Relaxed structures: amorphous SiO2/HfO2 with an oxide layer of 75% Ho and 25% Mo

Each slab has the added oxide between SiO2 below and HfO2 above. Learned potentials melted, quenched and relaxed it. DFT then relaxed only its middle, for up to 12 steps.

A slab (Hf24Ho6Mo2O111Si24), relaxed in r2SCAN:
167
Lattice="10.5 0 0 0 10.5 0 0 0 30" pbc="T T F"
O 8.393 4.509 5.338
O 8.244 7.063 5.327
O 7.973 9.884 5.412
O 0.347 5.81 5.549
O 7.394 2.097 5.68
O 5.726 4.216 5.812
O 3.001 4.612 5.841
Si 9.213 5.822 5.864
O 9.852 1.128 6.016
Si 7.237 3.66 6.116
Si 8.248 0.815 6.188
Si 8.273 8.459 6.169
O 0.649 3.451 6.259
O 4.195 2.248 6.449
Si 1.443 4.853 6.352
Si 4.308 3.884 6.536
O 9.821 8.393 6.606
Si 0.405 1.994 6.896
O 1.873 1.411 7.147
O 1.326 9.439 7.416
Si 3.43 1.327 7.536
O 9.158 5.789 7.491
O 7.431 8.527 7.584
O 3.8 10.243 7.641
O 7.784 0.582 7.742
O 7.485 3.846 7.729
O 1.698 5.361 7.883
Si 0.031 8.687 8.008
O 4.382 4.26 8.14
O 3.086 7.684 8.203
O 10.147 2.132 8.291
Si 2.68 9.255 8.264
Si 8.338 4.94 8.587
Si 7.905 9.722 8.623
Si 1.965 6.646 8.822
O 0.535 7.417 8.879
O 3.798 1.893 9.008
O 9.495 9.501 8.953
O 1.757 3.408 9.302
Si 3.419 3.439 9.299
O 7.592 6.081 9.415
Si 0.187 3.035 9.555
O 9.508 4.217 9.621
O 2.42 9.642 9.795
O 6.846 9.88 9.824
O 2.415 6.144 10.262
O 3.835 3.714 10.82
O 5.598 5.563 10.76
Si 7.009 6.34 10.915
O 0.207 2.43 11.098
Si 6.166 9.413 11.24
O 6.563 7.845 11.312
Si 2.857 9.563 11.348
O 4.524 9.662 11.391
Si 4.595 4.801 11.711
O 8.042 5.692 11.935
Si 2.208 6.52 11.853
O 1.872 0.252 11.957
O 2.364 8.143 11.976
O 9.583 0.389 12.155
Si 0.528 1.18 12.232
O 7.675 2.296 12.37
O 0.866 5.823 12.368
O 6.965 10.235 12.38
Ho 9.625 4.501 12.494
O 3.6 5.837 12.475
Si 8.143 0.739 12.869
O 5.446 4.127 12.922
Si 6.673 3.111 13.415
O 0.687 1.86 13.664
O 5.831 1.951 14.144
O 7.665 4.066 14.21
O 8.089 7.785 14.322
O 2.641 4.508 14.447
O 8.316 0.767 14.467
O 10.173 4.516 14.658
O 3.626 7.517 14.812
Ho 4.659 5.706 14.902
O 3.447 1.504 15.259
Mo 1.258 4.635 15.443
Si 4.929 1.985 15.498
Ho 1.449 1.036 15.59
Mo 7.874 7.984 15.982
O 5.129 3.507 16.139
O 6.433 6.323 16.155
O 6.51 9.127 16.213
Ho 8.017 4.647 16.279
O 1.155 6.219 16.272
O 1.65 9.488 16.285
Hf 8.168 0.777 16.468
O 1.367 3.197 16.5
Hf 2.701 7.778 16.483
O 9.107 9.28 16.45
O 5.692 1.083 16.648
O 9 6.577 16.767
O 3.802 5.918 16.877
O 10.07 1.221 17.086
O 7.659 2.637 17.057
O 9.6 4.289 17.936
O 4.005 8.276 17.981
Hf 5.785 2.825 18.094
Hf 5.324 6.164 18.138
O 1.844 1.102 18.239
Ho 0.394 9.732 18.178
Ho 5.506 9.83 18.175
Hf 10.444 6.325 18.268
O 7.547 0.176 18.369
O 6.897 4.809 18.369
O 1.575 7.629 18.368
Hf 0.676 2.792 18.502
O 6.587 7.759 18.599
O 1.367 4.753 18.734
O 9.598 8.095 18.747
O 4.426 4.172 18.837
O 4.677 1.384 18.992
Hf 8.438 4.139 19.659
Hf 2.986 0.867 19.917
O 9.731 2.535 19.895
O 6.976 2.651 19.861
Hf 8.037 7.914 19.932
Hf 3.024 8.103 19.929
Hf 2.897 4.773 19.999
O 9.301 5.961 20.006
O 4.349 6.412 19.982
O 1.772 9.719 20.139
O 9.752 10.389 20.056
Hf 7.954 0.856 20.161
O 2.133 2.761 20.2
O 4.367 9.694 20.236
O 1.807 6.536 20.792
O 7.317 9.573 20.87
O 7.049 6.904 21.408
O 9.391 8.053 21.628
O 8.803 3.975 21.765
O 3.684 4.466 21.881
O 3.701 1.087 22.041
O 6.315 1.085 21.99
O 9.022 1.189 22.019
O 6.212 4.531 22
O 3.751 7.936 22.005
Hf 10.109 9.996 21.955
O 0.93 4.559 22.224
Hf 0.26 6.555 22.207
Hf 5.191 2.813 22.377
Hf 5.297 6.346 22.407
O 1.002 0.9 22.549
Hf 10.359 2.757 22.484
Hf 5.098 10.025 22.72
O 1.023 8.503 22.754
Hf 7.872 7.768 23.078
O 5.897 8.294 23.209
Hf 7.784 4.459 23.402
O 9.176 6.192 23.414
Hf 2.477 4.562 23.526
O 8.611 9.667 23.517
Hf 7.651 1.146 23.555
Hf 2.577 1.282 23.688
Hf 2.717 7.908 23.663
O 3.824 2.883 23.917
O 6.545 2.898 23.885
O 6.746 6.133 23.904
O 3.902 6.174 23.926
O 9.02 2.816 24.037
O 1.448 6.317 23.968
O 1.347 2.892 24.089
O 3.278 9.863 24.112
O 6.035 0.203 24.295

A slab (Hf24Ho6Mo2O111Si24), relaxed in r2SCAN:
167
Lattice="10.5 0 0 0 10.5 0 0 0 30" pbc="T T F"
O 4.413 2.258 5.459
O 3.94 5.146 5.509
O 2.058 3.404 5.648
O 4.41 7.723 5.763
O 2.868 0.084 5.92
O 1.858 6.798 5.918
O 5.436 10.142 5.85
Si 3.628 3.621 5.993
O 9.622 7.086 5.967
O 7.02 7.79 6.125
Si 4.308 0.776 6.207
O 0.536 1.276 6.156
Si 3.434 6.524 6.245
O 0.703 9.109 6.337
Si 5.616 8.594 6.414
O 10.113 3.799 6.488
Si 0.883 2.815 6.577
O 7.891 5.193 6.598
Si 0.564 7.515 6.595
Si 8.194 6.815 6.718
Si 1.424 10.497 6.656
O 8.135 2.381 7.309
Si 8.693 3.921 7.262
O 3.928 3.719 7.582
O 4.317 1.161 7.799
O 3.536 6.479 7.855
O 5.439 8.671 8.031
O 1.507 2.741 8.093
O 0.491 7.145 8.191
O 1.609 0.13 8.278
O 6.822 0.281 8.327
O 8.406 7.182 8.299
Si 4.563 2.6 8.536
Si 7.302 1.797 8.593
O 6.127 2.892 8.634
O 8.848 4.271 8.822
Si 1.221 1.483 9.08
Si 9.74 7.282 9.238
Si 6.03 9.64 9.181
O 10.137 1.308 9.325
Si 3.068 6.127 9.398
O 2.223 4.726 9.594
O 4.024 2.713 10
O 9.755 8.725 9.964
O 7.784 1.911 10.108
O 2.181 7.283 10.151
O 7.214 9.186 10.245
O 4.827 10.075 10.154
O 9.908 6.047 10.291
Si 9.005 4.659 10.415
O 1.682 2.143 10.507
Si 2.671 3.43 10.456
O 4.289 5.871 10.497
Si 9.284 1.759 10.632
Si 8.653 9.377 10.978
O 9.722 3.276 11.09
O 7.811 5.067 11.376
O 9.179 0.361 11.489
Si 2.235 7.638 11.737
Si 4.305 10.009 11.694
O 3.126 3.935 11.945
O 3.438 8.655 11.919
O 3.355 0.7 12.048
Si 3.998 5.381 12.052
O 8.68 8.459 12.315
O 0.845 8.043 12.45
O 2.71 6.304 12.608
O 5.615 9.813 12.706
O 5.241 5.302 12.993
Si 9.914 8.103 13.315
Ho 7.372 5.532 13.395
Ho 3.068 2.169 13.513
O 7.881 3.273 13.76
O 9.612 6.588 13.899
O 6.662 7.602 14.334
O 4.79 1.583 14.444
Mo 5.691 9.067 14.418
Ho 1.148 5.749 14.479
O 10.093 9.094 14.55
O 2.12 3.88 14.551
O 4.033 8.67 14.745
O 1.743 1.264 15.014
Ho 1.973 9.595 15.446
Mo 8.169 3.258 15.49
O 1.438 7.427 15.61
O 7.99 4.995 15.695
O 6.276 10.083 15.727
O 9.777 2.558 15.869
Hf 1.432 2.933 16.145
Hf 4.913 1.568 16.335
O 6.844 2.408 16.331
O 0.461 4.83 16.421
Ho 9.928 7.756 16.413
O 3.62 3.031 16.733
O 3.59 0.007 16.758
O 0.63 9.411 17.1
O 1.471 3.201 18.19
O 9.403 6.437 18.169
O 5.06 6.338 18.294
O 8.747 8.893 18.28
Ho 3.702 4.684 18.353
O 5.439 1.038 18.452
Hf 0.097 4.798 18.536
O 1.813 5.92 18.547
O 8.82 0.925 18.585
O 5.411 9.022 18.561
O 8.539 3.933 18.744
Hf 3.727 10.196 18.724
O 1.807 0.574 18.76
O 5.785 3.849 18.784
Hf 10.441 10.139 18.789
Hf 7.119 10.001 18.923
Si 7.146 4.393 19.473
O 3.252 8.478 19.665
Hf 5.207 7.387 19.833
Hf 8.937 7.379 19.881
Hf 1.789 2.156 20.014
O 3.534 3.218 19.995
O 0.215 8.508 19.958
Hf 5.322 2.232 20.122
Hf 8.914 2.223 20.13
Hf 1.848 7.121 20.11
O 0.098 3.339 20.184
O 7.185 5.856 20.208
O 7.168 8.424 20.21
O 7.057 0.728 20.519
O 3.745 0.752 20.502
O 0.017 5.98 20.483
O 3.609 6.054 20.547
O 0.025 0.816 20.555
O 7.145 3.267 20.684
O 1.847 1.889 22.167
O 5.348 1.887 22.165
O 8.849 1.887 22.165
O 1.847 7.14 22.175
O 5.347 7.138 22.17
O 8.852 7.136 22.173
O 1.85 4.614 22.367
O 5.348 4.613 22.366
O 8.851 4.611 22.365
O 1.85 9.862 22.364
O 5.35 9.861 22.362
O 8.854 9.86 22.365
Hf 3.6 0.476 22.65
Hf 7.102 0.474 22.649
Hf 0.101 0.476 22.652
Hf 0.1 5.728 22.659
Hf 3.599 5.728 22.658
Hf 7.101 5.725 22.656
Hf 1.849 3.14 23.753
Hf 5.349 3.137 23.751
Hf 8.85 3.137 23.751
Hf 1.85 8.392 23.757
Hf 5.351 8.39 23.754
Hf 8.852 8.39 23.756
O 0.097 1.844 24.124
O 3.602 1.845 24.121
O 7.1 1.845 24.119
O 0.098 7.095 24.133
O 3.605 7.096 24.13
O 7.097 7.097 24.124
O 0.1 4.285 24.181
O 3.598 4.286 24.181
O 7.1 4.286 24.179
O 0.102 9.537 24.18
O 3.599 9.538 24.177
O 7.102 9.538 24.176

A slab (Hf24Ho6Mo2O111Si24), relaxed in r2SCAN:
167
Lattice="10.5 0 0 0 10.5 0 0 0 30" pbc="T T F"
O 0.461 9.756 5.413
O 0.655 1.933 5.518
O 9.621 7.134 5.608
O 3.019 0.403 5.846
O 9.746 4.379 5.912
Si 1.363 0.512 6.022
Si 9.87 8.713 6.106
O 8.379 9.39 6.096
Si 10.28 2.947 6.503
O 5.738 10.232 6.526
Si 9.252 5.818 6.556
Si 4.124 10.233 6.903
O 8.962 2.128 7.041
O 7.651 5.815 6.961
O 4.944 6.432 7.039
O 3.642 8.702 6.964
Si 7.14 9.61 7.153
O 2.16 6.698 7.502
O 1.25 0.537 7.639
O 0.056 8.493 7.559
Si 3.674 7.267 7.675
O 0.745 3.134 7.819
Si 6.43 6.566 7.754
O 6.796 8.162 7.817
O 10.139 5.967 7.912
Si 0.728 7.141 8.155
O 7.773 0.113 8.267
O 4.055 0.388 8.397
Si 8.644 1.46 8.493
Si 0.999 1.764 8.675
O 10.06 1.286 9.303
O 6.143 5.999 9.275
O 3.961 7.389 9.27
O 7.955 2.591 9.441
Si 3.105 0.301 9.726
O 2.216 1.708 9.716
O 0.909 7.305 9.739
O 2.093 9.584 10.001
Si 5.027 6.678 10.291
Si 8.418 3.416 10.749
O 5.257 2.754 10.79
O 9.951 4.034 10.806
O 4.205 0.296 10.889
Si 1.307 8.418 10.875
O 7.284 4.558 10.951
O 4.698 5.34 11.178
Si 5.767 4.151 11.429
O 5.447 7.782 11.413
O 10.461 8.92 11.614
Si 4.662 1.565 11.758
O 2.256 7.712 11.977
O 8.267 2.543 12.125
Si 0.395 4.178 12.125
O 2.045 4.542 12.328
O 3.283 2.135 12.385
O 0.659 2.691 12.783
O 5.652 1.098 12.88
O 5.995 3.794 13.022
Si 5.852 8.056 12.962
O 7.082 9.074 13.027
Si 2.25 3.05 13.134
O 10.37 5.39 13.066
Ho 9.3 9.03 13.331
Si 7.443 3.109 13.4
O 6.052 6.603 13.71
Ho 1.945 6.692 13.748
O 9.804 0.622 14.01
O 4.718 8.754 14.017
O 8.186 4.341 14.189
O 8.829 7.032 14.399
Ho 6.301 0.201 14.623
O 7.492 2.037 14.592
O 0.474 8.515 14.628
O 2.503 3.024 14.701
O 3.684 5.646 14.653
Mo 9.542 5.553 14.879
Si 5.215 6.024 14.972
O 10.327 3.282 15.325
Mo 10.32 1.551 15.393
O 0.661 5.968 15.498
O 7.779 9.278 15.553
Si 4.364 8.608 15.658
O 5.799 4.791 15.832
O 2.782 8.397 15.836
O 1.224 0.604 16.145
O 5.156 7.23 16.136
Ho 3.9 3.578 16.174
O 5.512 2.143 16.331
O 5.06 9.894 16.312
Ho 7.387 3.36 16.359
Hf 0.926 8.979 16.429
O 9.049 1.266 16.61
O 8.818 5.208 16.551
Si 7.948 8.772 17.032
O 9.409 8.081 17.25
O 3.737 5.011 18.038
O 7.12 7.626 18.02
Ho 5.31 0.866 18.078
O 3.416 2.375 18.139
O 1.173 7.902 18.146
O 7.566 10.033 18.07
O 7.119 4.991 18.319
O 0.212 10.255 18.276
O 3.399 10.271 18.327
O 7.378 2.269 18.365
Hf 8.905 6.096 18.439
O 0.212 2.352 18.47
O 0.296 5.341 18.471
Hf 5.447 6.234 18.568
O 3.834 7.498 18.593
Hf 1.876 1.006 18.723
Hf 9.042 1.018 18.747
Hf 2.143 6.231 18.743
Hf 3.746 3.518 19.84
Hf 0.245 8.823 19.834
Hf 7.131 3.578 19.901
Hf 0.226 3.747 19.913
Hf 7.221 8.847 19.903
Hf 3.642 9.004 19.884
O 5.512 9.878 19.864
O 8.916 4.715 19.993
O 5.362 4.761 20.018
O 2.084 4.723 20.128
O 9.046 7.427 20.102
O 5.421 2.225 20.235
O 1.85 10.042 20.238
O 8.989 9.998 20.157
O 5.801 7.313 20.284
O 2.036 2.2 20.355
O 8.982 2.235 20.382
O 1.955 7.433 20.397
O 0.254 3.33 21.99
O 3.751 3.331 21.987
O 7.253 3.332 21.988
O 0.256 8.582 21.984
O 3.754 8.581 21.985
O 7.256 8.583 21.985
O 0.253 0.803 22.184
O 3.753 0.804 22.18
O 7.255 0.806 22.182
O 0.25 6.054 22.184
O 3.754 6.054 22.183
O 7.251 6.054 22.182
Hf 2.003 1.918 22.472
Hf 5.504 1.919 22.47
Hf 9.005 1.919 22.473
Hf 2.002 7.168 22.468
Hf 5.503 7.17 22.469
Hf 9.001 7.168 22.47
Hf 0.252 4.582 23.574
Hf 3.752 4.582 23.572
Hf 7.25 4.582 23.572
Hf 0.253 9.83 23.571
Hf 3.753 9.832 23.57
Hf 7.254 9.833 23.57
O 2.003 3.286 23.945
O 5.502 3.286 23.942
O 9.004 3.287 23.945
O 2.002 8.536 23.939
O 5.505 8.538 23.94
O 9.003 8.537 23.941
O 2.004 0.477 23.997
O 5.503 0.478 23.994
O 9.002 0.479 23.999
O 2.002 5.728 23.995
O 5.502 5.728 23.997
O 8.999 5.728 23.998

A slab (Hf24Ho6Mo2O111Si24), relaxed in r2SCAN:
167
Lattice="10.5 0 0 0 10.5 0 0 0 30" pbc="T T F"
O 3.448 8.718 5.339
O 0.634 7.739 5.494
O 6.03 9.548 5.469
O 8.596 8.468 5.828
O 4.009 0.845 5.936
O 7.993 0.663 6.101
Si 2.166 7.961 6.065
Si 4.506 9.771 6.051
O 9.42 3.087 6.219
Si 7.485 9.611 6.242
O 9.349 5.873 6.311
O 2.666 6.396 6.291
O 3.148 3.468 6.403
Si 9.773 7.464 6.383
O 10.472 0.589 6.485
Si 9.185 1.55 6.779
Si 3.411 1.947 6.998
Si 9.834 4.478 7.024
Si 2.521 4.906 6.999
O 0.948 4.583 7.173
O 1.863 9.152 7.179
Si 1.078 0.036 7.541
O 4.611 9.432 7.648
O 2.069 1.305 7.656
O 7.209 9.273 7.805
O 10.144 7.732 7.96
O 4.399 2.02 8.296
O 8.902 1.745 8.379
O 3.348 5.159 8.357
O 9.188 4.302 8.513
Si 5.838 8.989 8.603
O 6.715 3.294 8.885
O 0.243 10.16 8.881
O 5.655 7.423 8.991
Si 8.33 3.091 9.155
Si 10.387 8.607 9.323
Si 5.379 2.542 9.479
Si 3.559 4.784 9.917
O 5.713 9.702 10.008
O 1.249 8.068 10.064
O 4.224 3.36 10.303
O 9.067 8.434 10.292
O 2.072 4.919 10.526
Si 5.191 7.202 10.526
O 6.091 1.583 10.561
O 4.693 5.691 10.623
O 8.697 3.254 10.73
O 8.588 5.938 10.848
O 3.838 7.987 11.084
Si 5.656 0.199 11.294
O 6.551 7.484 11.422
Si 8.27 7.451 11.36
Si 2.202 8.077 11.379
O 4.094 0.5 11.689
Si 8.943 4.573 11.655
Si 1.513 5.225 12.018
O 10.491 4.703 12.159
O 2.008 9.443 12.214
O 1.679 6.826 12.287
O 6.416 10.062 12.51
O 7.967 4.492 12.933
O 8.685 7.725 12.873
Si 3.088 10.478 12.865
O 2.502 4.476 13.038
O 2.419 1.341 13.388
O 5.551 3.331 13.356
Hf 3.594 2.922 13.48
Ho 5.887 8.279 13.671
Si 6.586 4.523 13.758
O 5.76 5.918 13.791
O 3.957 9.781 14.043
Ho 9.371 8.053 14.901
O 4.101 7.607 14.998
O 8.33 1.978 15.15
O 7.253 8.527 15.218
O 1.473 8.808 15.172
O 3.444 3.348 15.329
O 6.944 4.29 15.364
Ho 4.332 5.504 15.592
O 9.338 10.02 15.698
Mo 3.066 8.957 15.783
Si 9.463 1.117 15.927
O 0.459 1.623 15.989
O 8.342 6.295 16.053
O 2.324 5.57 16.488
O 3.333 0.12 16.597
O 5.912 0.869 16.583
Hf 7.03 2.539 16.581
Ho 1.828 2.961 16.806
O 5.853 6.674 16.832
O 0.019 7.26 16.806
Ho 7.333 9.775 16.901
O 0.161 4.473 17.089
Mo 7.25 5.539 17.145
Si 0.895 5.94 17.102
O 5.483 4.17 17.154
O 8.639 1.18 17.442
O 3.198 8.106 17.365
O 8.044 3.858 17.74
Hf 4.486 0.728 18.176
O 3.475 2.513 18.302
O 8.607 6.082 18.648
O 8.586 9.275 18.692
O 5.888 9.415 18.666
O 6.053 2.167 18.801
O 0.206 2.397 18.763
O 0.823 6.089 18.783
O 0.672 9.379 18.811
Hf 4.804 3.922 19.023
O 6.147 5.69 19.017
Ho 4.644 7.471 18.971
Hf 10.002 0.563 19.144
Hf 9.927 4.177 19.078
Hf 9.903 7.752 19.068
O 3.45 5.321 19.376
O 3.393 10.337 19.548
O 8.397 0.742 20.313
O 8.329 4.01 20.383
O 3.073 7.699 20.42
Hf 1.944 9.423 20.44
Hf 7.12 9.405 20.37
Hf 7.099 2.278 20.536
Hf 1.945 5.989 20.506
Hf 7.415 5.959 20.517
O 8.477 7.675 20.605
O 0.542 4.458 20.76
O 0.567 7.617 20.826
O 5.957 7.63 20.83
O 0.547 0.414 20.87
O 5.717 3.913 20.883
O 5.956 0.555 20.953
O 1.772 2.361 22.555
O 7.022 2.351 22.556
O 1.774 5.849 22.55
O 7.023 5.853 22.553
O 7.024 9.347 22.556
O 1.774 9.352 22.555
O 4.497 2.35 22.749
O 9.745 2.355 22.747
O 4.498 5.85 22.746
O 9.748 5.853 22.743
O 4.498 9.35 22.747
O 9.75 9.356 22.749
Hf 0.362 0.606 23.039
Hf 5.613 0.6 23.04
Hf 0.365 4.104 23.037
Hf 5.613 4.102 23.039
Hf 0.365 7.602 23.034
Hf 5.616 7.6 23.039
Hf 3.028 2.352 24.138
Hf 8.279 2.353 24.139
Hf 3.029 5.85 24.135
Hf 8.282 5.851 24.137
Hf 3.03 9.349 24.137
Hf 8.28 9.35 24.138
O 1.736 0.608 24.509
O 6.985 0.601 24.509
O 1.737 4.108 24.512
O 6.988 4.105 24.509
O 1.738 7.601 24.506
O 6.989 7.602 24.513
O 4.176 0.599 24.562
O 9.426 0.604 24.564
O 4.178 4.101 24.563
O 9.429 4.103 24.562
O 4.178 7.6 24.563
O 9.43 7.601 24.559

A slab (Hf24Ho6Mo2O111Si24), relaxed in r2SCAN:
167
Lattice="10.5 0 0 0 10.5 0 0 0 30" pbc="T T F"
O 0.962 0.732 5.55
O 6.463 9.793 5.496
O 8.982 10.395 5.557
O 8.366 7.775 5.734
O 3.79 0.089 5.778
O 9.45 2.54 5.798
O 7.145 3.904 5.877
O 9.337 5.275 6.107
Si 7.912 9.303 6.075
Si 9.97 1.032 6.157
O 4.889 5.607 6.18
O 4.597 8.189 6.224
Si 5.062 9.721 6.334
Si 2.286 0.317 6.414
O 4.737 3.018 6.42
Si 8.681 3.822 6.445
Si 5.747 4.28 6.612
Si 9.066 6.73 6.789
Si 4.341 6.861 7.085
O 0.046 7.358 7.119
O 1.889 9.407 7.125
O 2.49 1.681 7.287
O 2.732 6.909 7.431
Si 3.699 2.698 7.61
Si 1.471 7.931 7.683
O 7.829 9.237 7.709
O 9.979 0.842 7.773
O 5.452 10.163 7.873
O 8.011 6.479 8.049
O 8.748 3.639 8.065
O 3.157 4.156 8.15
O 6.177 4.528 8.163
O 5.326 6.929 8.395
O 4.516 2.015 8.829
O 0.675 4.201 8.789
Si 6.609 5.971 8.769
Si 6.807 9.943 8.763
O 1.328 7.987 9.249
O 7.777 0.625 9.328
Si 9.416 0.735 9.31
Si 9.738 3.68 9.337
Si 2.167 4.282 9.437
O 9.792 2.181 9.987
O 6.043 9.272 10.051
O 10.055 9.97 10.139
O 2.491 2.869 10.237
Si 3.789 1.802 10.268
O 2.289 5.703 10.29
O 3.658 0.175 10.401
O 6.989 5.977 10.353
O 9.291 4.754 10.468
Si 2.152 7.357 10.486
O 9.144 7.491 10.649
O 3.615 8.037 10.601
Si 4.58 9.362 10.849
Si 8.485 6.051 11.025
Si 10.104 8.694 11.193
O 4.603 2.292 11.579
O 1.057 7.952 11.573
O 4.966 9.429 12.39
O 8.505 5.93 12.647
O 9.489 9.287 12.589
O 2.322 2.307 13.029
Si 3.869 2.723 12.972
O 4.008 4.317 13.197
O 7.147 3.451 13.297
O 0.171 6.777 13.927
O 2.832 6.999 13.854
O 1.177 9.252 13.927
Si 9.324 5.902 14.049
Si 10.128 9.789 14.015
O 10.038 0.893 14.227
O 4.73 1.91 14.161
Ho 0.633 2.635 14.158
Si 1.453 7.69 14.321
Ho 5.577 9.942 14.284
O 7.043 0.971 14.603
O 9.766 4.395 14.565
Hf 4.229 5.726 14.565
Mo 6.544 2.772 14.7
O 5.313 7.362 15.08
O 8.362 6.415 15.267
O 9.395 9.19 15.338
O 5.52 4.162 15.441
O 3.77 10.155 15.549
O 2.025 2.21 15.837
O 1.591 7.824 15.949
O 7.884 2.85 16.025
O 6.686 9.349 16.15
Mo 3.346 1.193 16.45
O 3.396 5.756 16.352
Ho 8.29 0.351 16.476
Hf 6.896 7.365 16.543
Ho 3.668 8.116 16.615
Hf 8.831 4.636 16.661
O 4.756 2.086 16.942
O 0.094 5.714 16.981
O 7.055 5.349 17.21
Ho 10.341 8.248 17.232
O 10.217 10.396 17.699
Hf 1.868 5.607 17.802
O 2.736 0.394 17.89
Ho 5.256 4.167 17.87
O 5.263 7.388 17.882
O 8.276 7.835 17.904
O 9.201 3.791 18.347
O 2.969 3.947 18.328
O 2.49 7.479 18.372
O 7.955 0.578 18.629
O 6.401 3.254 19.327
O 10.417 7.613 19.328
O 4.995 0.414 19.436
Hf 10.083 0.482 19.589
O 1.211 1.86 19.784
O 1.419 5.468 19.78
O 6.753 6.133 19.843
Hf 5.196 7.321 19.922
Hf 8.405 7.497 19.947
Hf 3.035 0.412 20.013
Hf 8.09 3.948 19.99
O 1.274 9.719 20.028
Hf 6.784 0.266 20.129
Hf 2.158 3.579 20.148
Hf 1.706 7.695 20.217
O 6.612 8.796 20.168
O 3.669 8.931 20.535
O 8.995 2.149 20.566
O 3.655 2.297 20.614
O 9.102 5.681 20.617
O 3.935 5.909 20.55
O 9.069 9.452 20.574
O 2.527 0.468 22.193
O 7.78 0.474 22.179
O 2.528 3.958 22.2
O 7.78 3.97 22.179
O 2.53 7.456 22.192
O 7.782 7.468 22.176
O 5.05 0.47 22.377
O 10.305 0.47 22.389
O 5.052 3.968 22.382
O 10.305 3.968 22.392
O 5.054 7.466 22.373
O 10.308 7.471 22.384
Hf 3.933 2.218 22.679
Hf 9.189 2.22 22.671
Hf 3.935 5.716 22.678
Hf 9.191 5.72 22.667
Hf 3.937 9.216 22.67
Hf 9.192 9.22 22.668
Hf 1.272 0.466 23.78
Hf 6.521 0.471 23.762
Hf 1.27 3.965 23.784
Hf 6.524 3.971 23.764
Hf 1.272 7.465 23.777
Hf 6.523 7.47 23.759
O 7.811 2.224 24.136
O 7.812 5.724 24.131
O 2.564 9.211 24.141
O 7.811 9.221 24.129
O 0.12 2.217 24.208
O 2.564 2.211 24.157
O 5.372 2.22 24.198
O 0.12 5.72 24.204
O 2.563 5.715 24.152
O 5.373 5.723 24.198
O 0.121 9.218 24.205
O 5.372 9.22 24.192
